Relaxed structures: I41/a CaMoO4(001) on Pna21 ZnGeN2(010)

1 cell of CaMoO4(001) on 1 of ZnGeN2(010), with [010] along [001]; the film is strained by +4.4% and −0.5% in the plane and −1.5% along its normal. The learned potential PET-MAD placed the film on the substrate, for up to three pairs of terminations. DFT then relaxed up to 6 Å on each side of the interface, with the rest of the substrate held and the rest of the film rigid, and the same atoms of each slab alone.

The interface (7 Ca, 12 Ge, 7 Mo, 24 N, 28 O and 12 Zn atoms), relaxed in r2SCAN+rVV10:
90
Lattice="5.1819 0 0 0 5.4392 0 0 0 51.2" pbc="T T F"
N 0.705 3.039 6.743
N 3.161 4.91 6.995
Zn 5.066 4.74 7.062
Ge 2.374 3.295 7.151
N 3.169 2.18 8.367
Zn 5.179 2.222 8.422
Ge 2.58 0.425 8.472
N 0.723 0.347 8.577
N 3.314 5.092 10.001
Zn 2.585 3.19 10.129
Ge 5.177 5.018 10.108
N 0.551 3.241 10.181
N 0.561 0.53 11.6
Zn 2.595 0.453 11.704
Ge 0 2.301 11.696
N 3.322 2.36 11.791
N 0.731 3.08 13.209
Ge 2.591 3.138 13.304
Zn 0.004 4.986 13.297
N 3.152 4.909 13.401
N 3.152 2.189 14.809
Ge 2.591 0.418 14.906
Zn 0.004 2.267 14.913
N 0.731 0.36 15.001
N 3.322 5.079 16.419
Zn 2.595 3.172 16.507
Ge 0 5.021 16.514
N 0.561 3.25 16.611
N 0.561 0.53 18.019
Zn 2.595 0.453 18.123
Ge 0 2.301 18.116
N 3.322 2.36 18.211
N 0.731 3.08 19.629
Ge 2.591 3.136 19.73
Zn 0.001 4.981 19.712
N 3.151 4.907 19.811
N 3.145 2.195 21.246
Ge 2.582 0.418 21.308
Zn 0 2.253 21.31
N 0.724 0.354 21.404
N 3.316 5.085 22.819
Ge 5.174 5.022 22.929
Zn 2.608 3.19 22.993
N 0.572 3.26 23.003
N 0.554 0.513 24.404
Zn 2.545 0.617 24.409
Ge 5.152 2.266 24.424
N 3.336 2.418 24.749
O 0.934 2.613 25.914
O 3.291 4.923 25.945
Mo 2.585 3.403 26.554
Ca 0.033 0.535 26.915
O 3.764 2.57 27.561
O 1.449 4.2 27.734
O 1.379 1.417 28.607
O 3.911 5.292 28.694
Ca 0.043 3.346 29.523
Mo 2.607 0.618 29.614
O 3.408 1.943 30.509
O 1.787 4.772 30.544
O 0.838 1.896 31.366
O 4.372 4.792 31.369
Mo 0.013 0.626 32.316
Ca 2.604 3.345 32.343
O 3.965 1.443 33.308
O 1.248 5.255 33.305
O 1.246 2.535 34.161
O 3.967 4.162 34.159
Ca 2.606 0.627 35.124
Mo 0.013 3.345 35.152
O 4.372 2.071 36.099
O 0.839 4.615 36.102
O 1.781 2.073 36.935
O 3.429 4.615 36.931
Ca 0.013 0.625 37.909
Mo 2.604 3.346 37.882
O 3.839 2.535 38.87
O 1.374 4.162 38.874
O 1.369 1.428 39.752
O 3.841 5.268 39.75
Mo 2.604 0.626 40.739
Ca 0.013 3.348 40.719
O 3.466 1.906 41.65
O 1.738 4.788 41.652
O 0.921 1.945 42.558
O 4.282 4.755 42.55
Mo 0.006 0.631 43.428
Ca 2.601 3.349 43.376
O 4.047 1.52 44.407
O 1.141 5.178 44.411

The strained slab of I41/a CaMoO4(001) alone (7 Ca, 7 Mo and 28 O atoms), relaxed in r2SCAN+rVV10:
42
Lattice="5.1819 0 0 0 5.4392 0 0 0 32" pbc="T T F"
O 1.737 2.199 6.718
O 3.452 4.548 6.718
Mo 2.595 3.373 7.687
Ca 0.005 0.654 7.76
O 3.891 2.479 8.586
O 1.3 4.268 8.587
O 1.363 1.493 9.502
O 3.831 5.254 9.502
Ca 0.005 3.373 10.415
Mo 2.596 0.654 10.474
O 3.414 1.93 11.411
O 1.782 4.814 11.409
O 0.832 1.923 12.254
O 4.365 4.82 12.257
Mo 0.007 0.654 13.204
Ca 2.598 3.373 13.231
O 3.959 1.47 14.196
O 1.241 5.282 14.193
O 1.239 2.563 15.049
O 3.96 4.189 15.047
Ca 2.599 0.655 16.012
Mo 0.006 3.373 16.04
O 4.365 2.099 16.987
O 0.832 4.643 16.99
O 1.774 2.1 17.823
O 3.423 4.643 17.82
Ca 0.007 0.653 18.797
Mo 2.598 3.374 18.77
O 3.832 2.563 19.759
O 1.368 4.19 19.762
O 1.363 1.456 20.641
O 3.834 5.295 20.638
Mo 2.598 0.653 21.627
Ca 0.007 3.376 21.607
O 3.46 1.934 22.538
O 1.732 4.815 22.54
O 0.915 1.973 23.447
O 4.275 4.782 23.439
Mo 0 0.658 24.316
Ca 2.595 3.377 24.264
O 4.041 1.548 25.295
O 1.134 5.206 25.3

The interface (7 Ca, 12 Ge, 7 Mo, 24 N, 28 O and 12 Zn atoms), relaxed in r2SCAN+rVV10:
90
Lattice="5.1819 0 0 0 5.4392 0 0 0 51.2" pbc="T T F"
N 3.163 2.27 6.725
N 0.75 0.405 7.007
Zn 5.032 2.155 7.03
Ge 2.498 0.713 7.17
Zn 2.579 3.211 8.42
N 3.332 5.062 8.378
Ge 0.012 5.018 8.475
N 0.553 3.254 8.581
N 0.553 0.531 10
Zn 2.589 0.462 10.139
Ge 5.174 2.307 10.099
N 3.313 2.367 10.178
N 0.731 3.08 11.604
Ge 2.591 3.138 11.699
Zn 0.004 4.986 11.692
N 3.152 4.909 11.796
N 3.152 2.189 13.204
Ge 2.591 0.418 13.3
Zn 0.004 2.267 13.308
N 0.731 0.36 13.396
N 3.322 5.079 14.814
Zn 2.595 3.172 14.902
Ge 0 5.021 14.909
N 0.561 3.25 15.005
N 0.561 0.53 16.414
Zn 2.595 0.453 16.518
Ge 0 2.301 16.51
N 3.322 2.36 16.606
N 0.731 3.08 18.023
Ge 2.591 3.138 18.119
Zn 0.004 4.986 18.111
N 3.152 4.909 18.215
N 3.152 2.189 19.624
Ge 2.591 0.42 19.724
Zn 0.003 2.265 19.723
N 0.731 0.363 19.805
N 3.319 5.093 21.245
Zn 2.591 3.183 21.304
Ge 5.18 5.019 21.308
N 0.557 3.25 21.415
N 0.571 0.537 22.803
Ge 5.181 2.303 22.934
Zn 2.606 0.478 22.992
N 3.319 2.382 23.007
N 0.716 3.047 24.448
Ge 2.535 3.263 24.432
Zn 5.106 4.953 24.377
N 3.16 4.967 24.735
O 3.153 2.167 25.824
O 0.913 5.147 26.09
Mo 2.386 0.616 26.579
Ca 5.047 3.255 26.905
O 3.583 5.246 27.583
O 1.341 1.556 27.724
O 3.755 2.547 28.684
O 1.199 4.133 28.669
Ca 5.071 0.614 29.549
Mo 2.453 3.312 29.62
O 3.265 4.623 30.523
O 1.646 2.017 30.552
O 4.226 2.044 31.388
O 0.692 4.587 31.385
Mo 5.049 3.318 32.335
Ca 2.458 0.597 32.362
O 1.101 2.507 33.324
O 3.819 4.134 33.327
O 3.821 1.414 34.178
O 1.1 5.227 34.18
Ca 2.46 3.319 35.143
Mo 5.049 0.597 35.171
O 0.693 1.867 36.121
O 4.226 4.763 36.118
O 3.283 1.867 36.951
O 1.635 4.764 36.954
Mo 2.458 0.598 37.901
Ca 5.049 3.317 37.928
O 1.228 1.414 38.893
O 3.692 5.227 38.889
O 3.695 2.52 39.769
O 1.223 4.12 39.772
Ca 5.049 0.6 40.738
Mo 2.458 3.317 40.758
O 1.592 2.04 41.671
O 3.32 4.598 41.669
O 4.136 2.007 42.569
O 0.775 4.636 42.578
Ca 2.455 0.602 43.395
Mo 5.042 3.322 43.447
O 0.995 2.43 44.43
O 3.901 4.211 44.426
